Relaxed point defects in BCuS2 (Pna21)

Each is one defect in a periodic cell, named by the atoms that it adds and removes. Nearby atoms may have rearranged, and its site needn't be the most stable one. Unless it was free, the lattice is the bulk crystal's, which may come from another functional.

One S vacancy (B16Cu16S31, charge +2), relaxed in r2SCAN:
63
Lattice="-5.752 -6.9653 5.6367 5.752 -6.9653 5.6367 -5.752 6.9653 5.6367" pbc="T T T"
S 0.653 -2.5 2.289
S -2.213 -1.008 2.279
B -0.336 -0.917 2.833
S -3.168 -2.757 4.765
S -0.299 -0.695 4.803
S -3.51 -5.943 5.087
S 2.212 -5.95 5.124
S -0.638 -4.469 5.105
S -3.519 1.018 5.125
Cu -5.318 -2.703 5.23
B -2.507 -4.356 5.578
B 3.196 -4.366 5.647
B -5.404 0.891 5.61
B -5.384 -6.112 5.651
B 0.342 -6.036 5.667
Cu 0.502 -2.574 5.714
Cu -2.368 -0.878 5.702
B -2.512 2.604 5.668
Cu -5.258 4.361 5.707
S -2.795 -4.223 7.542
S -5.392 -6.323 7.611
S 0.274 -6.183 7.631
S 3.141 -4.142 7.607
S -5.38 0.636 7.595
S -2.539 2.742 7.633
S 0.675 -9.372 7.835
S -2.228 -8.023 7.918
S 0.632 -2.422 7.933
S -2.141 -1.081 7.92
B 2.549 -9.542 8.423
B -0.36 -7.811 8.436
B -3.229 -9.609 8.471
Cu -3.345 -6.155 8.54
Cu 2.382 -6.08 8.519
Cu -0.729 -4.251 8.469
B -0.296 -0.807 8.471
Cu -3.344 0.826 8.547
Cu -6.202 2.546 8.513
Cu -6.581 -4.798 8.592
B -2.509 -2.772 8.602
B -6.541 -0.35 8.61
S -3.197 -9.759 10.426
S -0.328 -7.654 10.405
S -3.118 -2.789 10.38
S -0.295 -0.702 10.43
S -6.129 -0.625 10.401
S -8.948 -2.78 10.455
S -3.511 -5.927 10.745
S -6.39 -4.503 10.731
S -0.643 -4.503 10.729
S -0.666 -11.513 10.79
Cu -5.26 -2.566 11.181
Cu -2.393 -7.843 11.273
B -5.37 -6.075 11.289
B -2.507 -4.363 11.302
Cu -2.372 -0.875 11.329
Cu -8.152 -0.887 11.361
S -2.529 -4.177 13.243
S -5.403 -6.204 13.261
S -2.283 -8.009 13.486
Cu -3.324 -6.092 14.132
B -3.291 -9.578 14.156
Cu -6.203 -4.278 14.191

One S vacancy (B16Cu16S31, charge -2), loosely relaxed in r2SCAN:
63
Lattice="-5.752 -6.9653 5.6367 5.752 -6.9653 5.6367 -5.752 6.9653 5.6367" pbc="T T T"
S 0.672 -2.439 2.36
S -2.141 -1.035 2.38
B -0.333 -0.871 3.097
S -3.146 -2.771 4.804
S -0.316 -0.759 4.962
S -3.442 -5.884 5.053
S 2.295 -5.949 5.115
S -0.592 -4.498 5.114
S -3.501 1.037 5.095
B 0.405 -6.08 5.644
B -5.304 -5.899 5.592
B 3.308 -4.339 5.621
B -5.377 0.905 5.633
B -2.483 2.607 5.642
B -2.477 -4.352 5.674
Cu -5.213 -2.555 5.698
Cu -2.414 -0.855 5.741
Cu 0.553 -2.647 5.761
Cu -5.23 4.466 5.751
Cu -5.458 -6.498 7.451
S 0.335 -6.259 7.613
S -2.632 -4.254 7.631
S 3.266 -4.209 7.608
S -5.413 0.696 7.613
S -2.553 2.773 7.599
S 0.669 -9.4 7.905
S -2.242 -7.96 7.949
S -5.073 -2.477 7.927
S -7.947 -1.051 7.901
S -2.2 -1.035 7.949
S 0.679 -2.49 7.966
B -0.375 -7.846 8.439
B -3.207 -9.557 8.455
B 2.552 -9.554 8.474
Cu 2.424 -6.103 8.499
Cu -6.184 -4.431 8.486
Cu -0.555 -4.381 8.508
B -3.183 -2.632 8.454
B -6.077 -0.896 8.455
B -0.311 -0.875 8.485
Cu -3.339 0.873 8.521
Cu -6.211 2.6 8.512
S -3.166 -9.742 10.44
S -0.289 -7.642 10.423
S -8.906 -2.775 10.442
S -3.133 -2.753 10.445
S -6.037 -0.698 10.428
S -0.217 -0.583 10.404
S -0.611 -11.372 10.642
S -3.514 -5.917 10.655
S -6.364 -4.54 10.724
S -0.62 -4.476 10.753
Cu -2.377 -7.792 11.297
B -5.324 -6.104 11.31
B -2.525 -4.376 11.266
Cu -5.224 -2.619 11.309
Cu -2.226 -0.879 11.41
Cu -8.123 -0.85 11.364
S -2.539 -4.174 13.242
S -5.379 -6.258 13.262
B -3.185 -9.6 14.109
Cu -3.279 -6.096 14.123
Cu -6.233 -4.33 14.073

One S vacancy (B16Cu16S31, charge +1, atomic moments summing to 0.6 μB), relaxed in r2SCAN:
63
Lattice="-5.752 -6.9653 5.6367 5.752 -6.9653 5.6367 -5.752 6.9653 5.6367" pbc="T T T"
S 0.649 -2.515 2.29
S -2.221 -1.008 2.257
B -0.347 -0.929 2.821
S -3.163 -2.753 4.73
S -0.3 -0.701 4.794
S -3.521 -5.945 5.074
S 2.202 -5.948 5.133
S -3.517 1.015 5.128
S -0.665 -4.466 5.151
Cu -5.303 -2.711 5.259
B -5.385 -6.13 5.644
B -2.557 -4.351 5.635
B 3.201 -4.374 5.645
B -5.401 0.888 5.626
B 0.331 -6.029 5.693
Cu 0.513 -2.574 5.707
Cu -2.362 -0.891 5.712
B -2.508 2.6 5.663
Cu -5.253 4.352 5.702
S -3.12 -4.113 7.462
S -5.394 -6.352 7.606
S 3.152 -4.147 7.605
S -5.356 0.633 7.619
S -2.536 2.749 7.629
S 0.236 -6.164 7.652
S 0.667 -9.368 7.831
S -2.234 -8.009 7.928
S 0.67 -2.417 7.924
S -2.103 -1.089 7.928
S -8.012 -1.036 7.857
B 2.544 -9.539 8.412
B -0.362 -7.812 8.444
B -0.281 -0.807 8.444
B -3.228 -9.603 8.469
Cu -3.309 -6.096 8.516
Cu 2.362 -6.081 8.515
Cu -0.76 -4.198 8.512
Cu -6.21 2.533 8.55
Cu -6.572 -4.813 8.583
B -2.373 -2.827 8.602
B -6.52 -0.341 8.629
Cu -3.299 0.802 8.55
S -3.189 -9.762 10.425
S -0.321 -7.663 10.42
S -3.136 -2.818 10.357
S -0.293 -0.71 10.418
S -6.13 -0.619 10.422
S -8.938 -2.779 10.454
S -3.501 -5.928 10.733
S -6.387 -4.504 10.725
S -0.665 -11.521 10.781
S -0.632 -4.519 10.751
Cu -5.244 -2.566 11.178
Cu -2.393 -7.841 11.281
B -5.36 -6.079 11.274
B -2.499 -4.352 11.303
Cu -2.38 -0.903 11.297
Cu -8.161 -0.879 11.369
S -5.38 -6.2 13.244
S -2.52 -4.169 13.238
B -3.277 -9.573 14.146
Cu -3.308 -6.083 14.125
Cu -6.197 -4.288 14.181

One S vacancy (B16Cu16S31, charge -1, atomic moments summing to 0.7 μB), relaxed in r2SCAN:
63
Lattice="-5.752 -6.9653 5.6367 5.752 -6.9653 5.6367 -5.752 6.9653 5.6367" pbc="T T T"
S 0.679 -2.431 2.332
S -2.134 -0.997 2.327
B -0.304 -0.862 2.996
S -3.149 -2.77 4.799
S -0.302 -0.747 4.893
S 2.276 -5.953 5.113
S -3.466 -5.908 5.073
S -0.606 -4.494 5.115
S -3.503 1.027 5.103
B 0.389 -6.082 5.642
B -5.325 -5.979 5.591
B 3.288 -4.359 5.629
B -5.382 0.895 5.634
B -2.485 -4.351 5.672
Cu -5.221 -2.567 5.68
Cu 0.552 -2.629 5.748
Cu -2.383 -0.867 5.732
B -2.489 2.596 5.652
Cu -5.248 4.404 5.73
Cu -5.125 -6.34 7.603
S 0.33 -6.252 7.61
S -2.664 -4.266 7.626
S 3.25 -4.212 7.61
S -5.414 0.706 7.613
S -2.538 2.771 7.612
S 0.685 -9.386 7.909
S -5.074 -2.448 7.907
S -7.96 -1.046 7.909
S -2.194 -1.046 7.944
S -2.241 -7.968 7.954
S 0.671 -2.493 7.96
B -0.368 -7.835 8.444
B -3.197 -9.562 8.46
B 2.575 -9.539 8.47
Cu 2.408 -6.096 8.509
Cu -0.571 -4.382 8.501
Cu -6.213 -4.301 8.531
B -3.192 -2.632 8.456
B -6.088 -0.878 8.459
B -0.313 -0.88 8.487
Cu -3.336 0.866 8.517
Cu -6.215 2.61 8.512
S -3.157 -9.75 10.44
S -0.298 -7.649 10.424
S -8.915 -2.786 10.447
S -3.153 -2.771 10.433
S -6.049 -0.698 10.428
S -0.247 -0.635 10.428
S -0.609 -11.42 10.689
S -3.516 -5.927 10.655
S -6.366 -4.537 10.739
S -0.631 -4.491 10.742
Cu -2.38 -7.804 11.307
B -5.325 -6.107 11.302
B -2.526 -4.383 11.262
Cu -5.233 -2.61 11.317
Cu -8.123 -0.87 11.366
Cu -2.288 -0.893 11.363
S -2.54 -4.168 13.243
S -5.387 -6.263 13.262
B -3.197 -9.599 14.115
Cu -3.298 -6.09 14.127
Cu -6.206 -4.326 14.103

One Cu vacancy (B16Cu15S32, charge -1), loosely relaxed in r2SCAN:
63
Lattice="-5.752 -6.9653 5.6367 5.752 -6.9653 5.6367 -5.752 6.9653 5.6367" pbc="T T T"
S 0.646 -2.461 2.276
S -2.234 -1.038 2.287
B -0.36 -0.878 2.819
S -3.269 -2.783 4.797
S -0.321 -0.702 4.789
S -3.535 -5.951 5.095
S 2.233 -5.944 5.098
S -0.662 -4.512 5.095
S -3.515 1.032 5.093
B -5.427 -6.072 5.624
B 0.354 -6.087 5.639
B 3.265 -4.375 5.624
B -2.556 -4.338 5.612
B -5.408 0.865 5.613
B -2.513 2.604 5.629
Cu 0.498 -2.609 5.675
Cu -2.395 -0.911 5.677
Cu -5.26 4.361 5.684
S -5.449 -6.266 7.605
S 0.311 -6.256 7.609
S -2.579 -4.175 7.588
S 3.198 -4.191 7.606
S -5.441 0.705 7.595
S -2.55 2.786 7.602
S -5.097 -2.437 7.837
S 0.637 -9.42 7.924
S -2.23 -7.985 7.923
S 0.642 -2.457 7.906
S -7.975 -1.033 7.905
S -2.241 -1.021 7.909
B -3.277 -2.597 8.437
B -6.082 -0.902 8.435
B -3.226 -9.567 8.457
B 2.511 -9.584 8.497
B -0.351 -7.831 8.496
Cu -3.377 -6.076 8.499
Cu 2.387 -6.086 8.504
Cu -0.516 -4.357 8.495
Cu -6.211 -4.321 8.482
B -0.371 -0.88 8.454
Cu -3.375 0.889 8.501
Cu -6.247 2.595 8.504
S -3.177 -9.747 10.423
S -0.238 -7.706 10.436
S -8.942 -2.782 10.416
S -3.208 -2.789 10.419
S -6.065 -0.701 10.418
S -0.324 -0.708 10.421
S -3.508 -5.96 10.732
S -6.387 -4.509 10.722
S -0.649 -4.504 10.724
S -0.628 -11.451 10.764
Cu -2.309 -7.861 11.309
B -5.388 -6.09 11.273
B -2.524 -4.362 11.271
Cu -5.264 -2.595 11.341
Cu -8.133 -0.88 11.329
Cu -2.392 -0.893 11.331
S -5.446 -6.261 13.244
S -2.567 -4.188 13.243
B -3.23 -9.573 14.08
Cu -3.369 -6.096 14.141
Cu -6.243 -4.361 14.182

One B vacancy (B15Cu16S32, charge -3), loosely relaxed in r2SCAN:
63
Lattice="-5.752 -6.9653 5.6367 5.752 -6.9653 5.6367 -5.752 6.9653 5.6367" pbc="T T T"
S 0.634 -2.453 2.283
S -2.231 -1.033 2.29
B -0.336 -0.831 2.931
S -3.185 -2.794 4.77
S -0.362 -0.709 4.868
S -3.427 -5.884 5.119
S 2.264 -5.909 5.102
S -0.56 -4.476 5.084
S -3.53 1.052 5.076
B 0.404 -6.066 5.597
B -2.446 -4.419 5.562
B 3.268 -4.244 5.582
B -5.402 0.883 5.619
B -2.522 2.633 5.647
Cu -5.303 -2.653 5.667
Cu 0.485 -2.586 5.702
Cu -2.453 -0.874 5.681
Cu -5.284 4.395 5.68
S 0.317 -6.278 7.585
S -2.554 -4.189 7.604
S 3.194 -4.15 7.604
S -5.43 0.686 7.588
S -2.565 2.798 7.608
S -5.471 -6.353 7.654
S 0.63 -9.446 7.91
S -2.233 -7.973 7.899
S -5.131 -2.498 7.91
S 0.652 -2.507 7.888
S -2.268 -1.055 7.891
S -7.987 -1.021 7.907
B -0.366 -7.857 8.435
B -3.247 -2.619 8.444
B -6.106 -0.902 8.439
B 2.508 -9.556 8.456
B -3.258 -9.545 8.451
Cu -3.442 -6.066 8.506
Cu 2.392 -6.071 8.474
Cu -6.25 -4.458 8.509
Cu -0.502 -4.389 8.507
B -0.4 -0.987 8.501
Cu -3.355 0.882 8.514
Cu -6.232 2.597 8.483
S -0.268 -0.733 10.304
S -3.258 -9.665 10.403
S -0.292 -7.67 10.411
S -8.936 -2.756 10.441
S -3.185 -2.769 10.427
S -6.019 -0.696 10.396
S -3.528 -5.929 10.743
S -6.406 -4.506 10.745
S -0.649 -4.507 10.737
S -0.734 -11.443 10.763
Cu -2.36 -7.818 11.313
B -5.407 -6.092 11.328
B -2.53 -4.35 11.274
Cu -5.253 -2.607 11.319
Cu -2.255 -0.859 11.317
Cu -8.106 -0.821 11.302
S -2.567 -4.179 13.238
S -5.448 -6.299 13.255
B -3.242 -9.576 14.1
Cu -3.363 -6.061 14.189
Cu -6.274 -4.403 14.205

One B vacancy (B15Cu16S32, charge -2, atomic moments summing to 0.8 μB), loosely relaxed in r2SCAN:
63
Lattice="-5.752 -6.9653 5.6367 5.752 -6.9653 5.6367 -5.752 6.9653 5.6367" pbc="T T T"
S 0.634 -2.447 2.295
S -2.238 -1.031 2.288
B -0.345 -0.822 2.924
S -3.176 -2.789 4.775
S -0.348 -0.705 4.859
S -3.399 -5.895 5.118
S 2.263 -5.922 5.107
S -0.554 -4.477 5.079
S -3.531 1.049 5.077
B 0.398 -6.075 5.605
B -2.444 -4.403 5.579
B 3.263 -4.285 5.602
B -5.402 0.884 5.624
B -2.531 2.632 5.639
Cu -5.283 -2.625 5.668
Cu 0.49 -2.586 5.695
Cu -2.435 -0.871 5.68
Cu -5.303 4.411 5.685
S -5.478 -6.344 7.639
S 0.316 -6.277 7.589
S -2.551 -4.186 7.601
S 3.204 -4.161 7.606
S -5.435 0.687 7.59
S -2.57 2.79 7.602
S 0.628 -9.445 7.913
S -2.242 -7.979 7.911
S -5.121 -2.484 7.913
S 0.65 -2.502 7.895
S -7.993 -1.022 7.913
S -2.27 -1.044 7.89
B -0.367 -7.854 8.438
B -3.237 -2.615 8.447
B -6.108 -0.896 8.443
B -3.256 -9.557 8.451
B 2.509 -9.559 8.456
Cu -3.45 -6.062 8.494
Cu 2.387 -6.074 8.479
Cu -6.228 -4.445 8.507
Cu -0.5 -4.388 8.507
B -0.409 -0.98 8.497
Cu -3.363 0.881 8.517
Cu -6.239 2.599 8.478
S -0.263 -0.71 10.305
S -3.24 -9.696 10.413
S -0.305 -7.664 10.414
S -8.957 -2.751 10.438
S -3.186 -2.768 10.429
S -6.031 -0.701 10.404
S -0.713 -11.404 10.736
S -3.526 -5.934 10.737
S -6.409 -4.504 10.744
S -0.653 -4.505 10.733
Cu -2.376 -7.829 11.31
B -5.402 -6.087 11.318
B -2.535 -4.355 11.274
Cu -5.254 -2.609 11.318
Cu -2.244 -0.866 11.312
Cu -8.095 -0.838 11.315
S -5.447 -6.302 13.244
S -2.575 -4.184 13.24
B -3.242 -9.58 14.097
Cu -3.374 -6.082 14.196
Cu -6.281 -4.421 14.182

One interstitial S atom (B16Cu16S33, charge -2), loosely relaxed in r2SCAN:
65
Lattice="-5.752 -6.9653 5.6367 5.752 -6.9653 5.6367 -5.752 6.9653 5.6367" pbc="T T T"
S 0.664 -2.431 2.274
S -2.25 -1.074 2.281
B -0.38 -0.883 2.814
S -3.142 -2.898 4.775
S -0.38 -0.639 4.782
S -4.008 -6.124 4.98
S 2.063 -5.868 5.125
S -3.526 1.003 5.131
S -1.49 -5.947 5.242
S -0.155 -3.757 5.278
Cu -5.25 -2.787 5.546
B -5.671 -6.261 5.573
B 3.146 -4.355 5.617
B -1.955 -4.142 5.675
Cu -2.445 -0.946 5.666
B -5.39 0.84 5.688
B -2.56 2.587 5.652
Cu -5.294 4.377 5.68
B 0.26 -5.548 5.798
Cu 0.993 -2.002 5.827
S -5.52 -6.311 7.578
S -2.464 -4.189 7.587
S 3.131 -4.161 7.612
S -5.487 0.609 7.61
S -2.599 2.773 7.609
S 0.386 -6.153 7.72
S -5.071 -2.638 7.745
S -2.199 -7.973 7.874
S -7.966 -1.068 7.947
S -2.318 -1.043 7.895
S 0.657 -9.41 7.957
S 0.649 -2.369 7.999
B -3.21 -9.538 8.44
Cu -3.417 -6.077 8.395
B -3.24 -2.679 8.44
B -6.071 -1.134 8.404
B 2.553 -9.625 8.477
B -0.352 -7.777 8.474
Cu 2.46 -6.108 8.547
Cu -6.301 -4.425 8.481
B -0.472 -0.861 8.497
Cu -3.462 0.896 8.538
Cu -0.457 -4.273 8.607
Cu -6.181 2.603 8.597
S -5.705 -1.082 10.185
S -2.972 -9.673 10.358
S -0.294 -7.7 10.446
S -3.219 -2.89 10.425
S -0.662 -0.843 10.438
S -8.968 -2.783 10.468
S -0.811 -11.592 10.736
S -3.558 -5.949 10.689
S -6.456 -4.524 10.703
S -0.634 -4.544 10.795
B -5.476 -6.062 11.26
B -2.507 -4.417 11.284
Cu -7.668 -1.211 11.329
Cu -2.413 -7.756 11.388
Cu -5.274 -2.82 11.431
Cu -2.7 -0.863 11.365
S -5.542 -6.24 13.227
S -2.55 -4.253 13.274
B -3.241 -9.55 14.146
Cu -3.477 -6.155 14.111
Cu -6.275 -4.324 14.161

One interstitial S atom (B16Cu16S33, charge -1, atomic moments summing to 0.8 μB), loosely relaxed in r2SCAN:
65
Lattice="-5.752 -6.9653 5.6367 5.752 -6.9653 5.6367 -5.752 6.9653 5.6367" pbc="T T T"
S 0.659 -2.458 2.279
S -2.246 -1.074 2.28
B -0.377 -0.904 2.819
S -3.128 -2.882 4.781
S -0.373 -0.648 4.781
S -3.94 -6.164 5.02
S 2.08 -5.892 5.116
S -1.37 -5.839 5.105
S -3.524 1.001 5.13
S -0.11 -3.73 5.33
B -5.64 -6.299 5.606
B 3.187 -4.381 5.611
Cu -5.231 -2.771 5.575
B -1.931 -4.077 5.692
Cu -2.437 -0.927 5.673
B -5.391 0.824 5.692
B -2.545 2.586 5.655
Cu -5.32 4.339 5.686
B 0.326 -5.529 5.842
Cu 1.05 -1.965 5.842
S -5.513 -6.327 7.587
S -2.46 -4.197 7.577
S 3.146 -4.18 7.603
S -5.483 0.585 7.624
S -2.584 2.767 7.605
S 0.378 -6.152 7.717
S -5.073 -2.628 7.783
S -2.208 -7.968 7.862
S -7.986 -1.088 7.9
S -2.304 -1.044 7.898
S 0.661 -9.418 7.954
S 0.646 -2.384 8.003
B -3.208 -9.549 8.42
B -0.354 -7.796 8.446
Cu -3.415 -6.074 8.412
B -3.23 -2.673 8.432
B -6.122 -1.143 8.428
B 2.56 -9.621 8.477
Cu 2.457 -6.114 8.546
Cu -6.291 -4.435 8.49
B -0.461 -0.868 8.501
Cu -3.462 0.889 8.533
Cu -0.463 -4.282 8.621
Cu -6.171 2.577 8.598
S -2.954 -9.704 10.344
S -5.984 -1.159 10.255
S -0.289 -7.712 10.428
S -3.206 -2.867 10.413
S -0.641 -0.853 10.448
S -9.001 -2.811 10.457
S -0.75 -11.607 10.734
S -3.563 -5.944 10.694
S -6.444 -4.525 10.712
S -0.651 -4.569 10.801
Cu -8.121 -0.852 11.224
Cu -2.396 -7.758 11.34
B -5.47 -6.068 11.265
B -2.52 -4.41 11.292
Cu -5.199 -2.816 11.421
Cu -2.69 -0.865 11.366
S -5.524 -6.253 13.237
S -2.552 -4.253 13.279
B -3.245 -9.569 14.136
Cu -3.459 -6.168 14.122
Cu -6.263 -4.34 14.157

One interstitial Cu atom (B16Cu17S32, charge +1), loosely relaxed in r2SCAN:
65
Lattice="-5.752 -6.9653 5.6367 5.752 -6.9653 5.6367 -5.752 6.9653 5.6367" pbc="T T T"
S 0.634 -2.461 2.296
S -2.251 -1.029 2.28
B -0.372 -0.877 2.796
S -3.232 -2.82 4.758
S -0.35 -0.623 4.763
S -0.712 -4.61 5.011
S -3.572 -6.003 5.08
S 2.212 -5.948 5.091
S -3.518 1.008 5.095
B -5.422 -6.104 5.649
B 0.338 -6.123 5.634
B -2.596 -4.441 5.56
B 3.238 -4.393 5.639
B -5.393 0.876 5.632
B -2.521 2.595 5.637
Cu -5.276 -2.602 5.695
Cu -2.386 -0.941 5.71
Cu -5.27 4.366 5.701
Cu 1.022 -1.984 5.785
Cu -0.992 -2.984 6.49
S -5.457 -6.26 7.607
S 0.302 -6.266 7.594
S -2.652 -4.216 7.626
S 3.169 -4.202 7.605
S -5.443 0.699 7.596
S -2.573 2.772 7.59
S 0.623 -9.422 7.913
S -2.239 -7.992 7.901
S -5.133 -2.454 7.919
S -7.978 -1.028 7.923
S -2.255 -1.03 7.939
S 0.666 -2.39 7.969
B -3.23 -9.573 8.424
B 2.496 -9.575 8.432
B -0.367 -7.843 8.453
Cu -3.395 -6.141 8.535
Cu 2.363 -6.094 8.509
Cu -6.27 -4.361 8.503
Cu -0.535 -4.398 8.523
B -3.294 -2.614 8.501
B -6.116 -0.873 8.461
B -0.379 -0.818 8.514
Cu -3.397 0.893 8.507
Cu -6.249 2.609 8.455
S -3.067 -9.77 10.371
S -0.317 -7.662 10.42
S -8.958 -2.796 10.43
S -3.215 -2.782 10.445
S -6.075 -0.73 10.425
S -0.358 -0.708 10.454
S -0.645 -11.495 10.747
S -3.538 -5.928 10.748
S -6.407 -4.47 10.728
S -0.649 -4.502 10.738
Cu -2.374 -7.821 11.328
B -5.423 -6.027 11.276
B -2.529 -4.359 11.278
Cu -5.273 -2.599 11.341
Cu -8.14 -0.903 11.32
Cu -2.422 -0.875 11.336
S -2.581 -4.195 13.237
S -5.474 -6.223 13.259
B -3.181 -9.585 14.118
Cu -3.396 -6.102 14.125
Cu -6.27 -4.339 14.163

One interstitial B atom (B17Cu16S32, charge +3), relaxed in r2SCAN:
65
Lattice="-5.752 -6.9653 5.6367 5.752 -6.9653 5.6367 -5.752 6.9653 5.6367" pbc="T T T"
S 0.47 -2.577 2.282
S -2.237 -1.047 2.293
B -0.414 -0.975 2.87
S -3.185 -2.802 4.804
S -0.321 -0.712 4.803
S 2.235 -5.964 5.056
S -0.622 -4.51 5.104
S -3.5 1.015 5.107
S -3.565 -5.906 5.232
B 0.389 -6.094 5.596
B 3.172 -4.37 5.586
B -2.511 2.587 5.615
B -2.437 -4.288 5.692
Cu -5.25 -2.59 5.705
Cu 0.488 -2.601 5.689
Cu -2.384 -0.89 5.697
B -5.365 0.89 5.686
Cu -5.279 4.392 5.685
B -3.708 -6.89 6.915
S -5.427 -6.393 7.497
S 0.199 -6.171 7.562
S 3.187 -4.262 7.572
S -2.508 -4.114 7.642
S -5.419 0.675 7.624
S -2.578 2.829 7.577
S -2.54 -7.975 7.826
S 0.745 -9.331 7.934
S -5.085 -2.487 7.925
S 0.655 -2.444 7.886
S -7.949 -1.087 7.875
S -2.234 -1.007 7.911
B -3.466 -9.627 8.419
B -6.092 -0.92 8.444
B -0.368 -0.867 8.418
B 2.577 -9.632 8.476
Cu 2.227 -6.164 8.493
Cu -6.221 -4.394 8.479
B -3.225 -2.559 8.495
Cu -3.35 0.905 8.47
Cu -6.321 2.478 8.539
B 0.415 -7.633 8.621
Cu -3.239 -5.923 8.643
Cu -0.466 -4.287 8.571
S -3.241 -9.737 10.377
S -0.209 -7.636 10.393
S -8.986 -2.848 10.364
S -6.071 -0.72 10.421
S -0.341 -0.699 10.368
S -3.186 -2.781 10.457
S -0.705 -11.403 10.67
S -6.374 -4.511 10.725
S -3.483 -5.953 10.806
S -0.632 -4.51 10.771
B 0.158 -12.991 11.101
Cu -8.163 -0.955 11.161
Cu -2.321 -7.901 11.261
B -5.39 -6.089 11.284
B -2.492 -4.357 11.317
Cu -2.376 -0.885 11.343
Cu -5.26 -2.601 11.355
S -5.44 -6.232 13.251
S -2.588 -4.247 13.28
B -3.223 -9.622 14.056
Cu -6.261 -4.279 14.08
Cu -3.335 -6.213 14.151

One interstitial B atom (B17Cu16S32, charge +2, atomic moments summing to 0.6 μB), relaxed in r2SCAN:
65
Lattice="-5.752 -6.9653 5.6367 5.752 -6.9653 5.6367 -5.752 6.9653 5.6367" pbc="T T T"
S 0.482 -2.565 2.262
S -2.239 -1.045 2.283
B -0.405 -0.958 2.84
S -3.188 -2.795 4.801
S -0.311 -0.706 4.79
S 2.229 -5.963 5.063
S -0.628 -4.499 5.104
S -3.506 1.007 5.102
S -3.55 -5.931 5.26
B -5.57 -6.052 5.52
B 0.38 -6.081 5.594
B 3.181 -4.372 5.587
B -2.511 2.572 5.614
B -2.455 -4.284 5.696
Cu -5.259 -2.598 5.702
Cu 0.504 -2.593 5.68
Cu -2.373 -0.885 5.684
B -5.369 0.888 5.685
Cu -5.279 4.391 5.663
B -3.695 -6.92 6.919
S -5.422 -6.369 7.516
S 0.187 -6.165 7.561
S 3.185 -4.256 7.572
S -2.502 -4.083 7.631
S -5.428 0.682 7.623
S -2.583 2.791 7.57
S 0.739 -9.328 7.932
S -2.512 -8.011 7.857
S -5.09 -2.475 7.925
S 0.656 -2.437 7.884
S -7.957 -1.078 7.879
S -2.237 -0.991 7.904
B -3.436 -9.624 8.379
B -6.098 -0.912 8.444
B -0.37 -0.856 8.427
B 2.573 -9.625 8.472
Cu 2.218 -6.165 8.489
Cu -6.213 -4.403 8.472
B -3.224 -2.548 8.481
Cu -3.359 0.894 8.475
Cu -6.318 2.499 8.535
B 0.386 -7.632 8.619
Cu -3.243 -5.891 8.635
Cu -0.469 -4.277 8.573
S -3.226 -9.751 10.363
S -0.217 -7.635 10.4
S -8.985 -2.86 10.364
S -3.192 -2.783 10.45
S -6.07 -0.707 10.415
S -0.353 -0.699 10.376
S -0.693 -11.426 10.68
S -6.376 -4.512 10.72
S -3.488 -5.956 10.793
S -0.637 -4.511 10.771
Cu -8.124 -1.028 11.215
Cu -2.334 -7.904 11.262
B -5.385 -6.086 11.281
B -2.502 -4.362 11.312
Cu -2.395 -0.889 11.337
Cu -5.266 -2.595 11.351
S -5.435 -6.231 13.254
S -2.599 -4.247 13.279
B -3.223 -9.62 14.057
Cu -6.259 -4.278 14.087
Cu -3.344 -6.205 14.205

S in place of one Cu atom (B16Cu15S33, charge +1), loosely relaxed in r2SCAN:
64
Lattice="-5.752 -6.9653 5.6367 5.752 -6.9653 5.6367 -5.752 6.9653 5.6367" pbc="T T T"
S 0.657 -2.446 2.267
S -2.227 -1.017 2.26
B -0.361 -0.883 2.816
S -3.175 -2.734 4.749
S -0.298 -0.697 4.773
S 2.157 -5.96 5.074
S -3.552 -5.911 5.078
S -0.668 -4.475 5.101
S -3.504 1.041 5.081
B -5.418 -6.177 5.613
B 3.153 -4.413 5.596
B -2.54 -4.306 5.609
B -5.398 0.911 5.59
B -2.508 2.617 5.592
B 0.298 -6.056 5.662
Cu 0.53 -2.591 5.658
Cu -2.375 -0.874 5.663
Cu -5.215 4.325 5.686
S -5.527 -3.175 6.387
S -5.437 -6.287 7.58
S 0.296 -6.228 7.61
S -2.589 -4.163 7.6
S 3.158 -4.207 7.58
S -5.444 0.751 7.595
S -2.558 2.79 7.562
S 0.645 -9.401 7.911
S -2.234 -7.974 7.911
S 0.658 -2.456 7.879
S -7.992 -1.006 7.889
S -2.189 -1.013 7.903
S -5.054 -2.301 8.188
B -3.219 -9.556 8.439
B 2.538 -9.565 8.449
Cu -6.195 -4.258 8.352
B -0.325 -0.877 8.429
B -0.36 -7.806 8.473
Cu -3.373 -6.071 8.491
Cu 2.375 -6.094 8.484
Cu -0.525 -4.326 8.496
B -3.089 -2.593 8.528
B -6.188 -0.731 8.512
Cu -3.37 0.883 8.476
Cu -6.222 2.639 8.514
S -3.154 -9.748 10.402
S -0.27 -7.628 10.403
S -8.918 -2.766 10.395
S -0.294 -0.789 10.403
S -3.147 -2.778 10.467
S -6.132 -0.652 10.465
S -0.78 -11.704 10.602
S -3.485 -5.938 10.718
S -6.372 -4.499 10.67
S -0.627 -4.481 10.719
B -5.354 -6.087 11.235
Cu -2.322 -7.838 11.297
B -2.482 -4.359 11.294
Cu -5.249 -2.566 11.311
Cu -8.195 -0.842 11.332
Cu -2.381 -0.848 11.315
S -5.418 -6.248 13.206
S -2.536 -4.186 13.244
B -3.235 -9.563 14.076
Cu -3.375 -6.07 14.134
Cu -6.235 -4.334 14.085
